Relaxed crystal structures

Cr4Mn3AlB16 (P3m1), relaxed in revTPSS:
{"group": "P3m1", "cell": {"a": 2.848, "c": 26.83}, "sites": [["Al", "1a", 0, 0, -0.0001], ["B", "1c", "2/3", "1/3", 0.0582], ["B", "1a", 0, 0, 0.0822], ["Mn", "1c", "2/3", "1/3", 0.1331], ["B", "1a", 0, 0, 0.1833], ["B", "1c", "2/3", "1/3", 0.2094], ["Cr", "1a", 0, 0, 0.2629], ["B", "1c", "2/3", "1/3", 0.3166], ["B", "1b", "1/3", "2/3", 0.3165], ["Cr", "1a", 0, 0, 0.3698], ["B", "1c", "2/3", "1/3", 0.4236], ["B", "1a", 0, 0, 0.4492], ["Mn", "1c", "2/3", "1/3", 0.4999], ["B", "1a", 0, 0, 0.5507], ["B", "1c", "2/3", "1/3", 0.5763], ["Cr", "1a", 0, 0, 0.6301], ["B", "1c", "2/3", "1/3", 0.683], ["B", "1b", "1/3", "2/3", 0.6836], ["Cr", "1a", 0, 0, 0.7368], ["B", "1b", "1/3", "2/3", 0.7904], ["B", "1a", 0, 0, 0.8164], ["Mn", "1b", "1/3", "2/3", 0.8666], ["B", "1a", 0, 0, 0.9175], ["B", "1b", "1/3", "2/3", 0.9415]]}
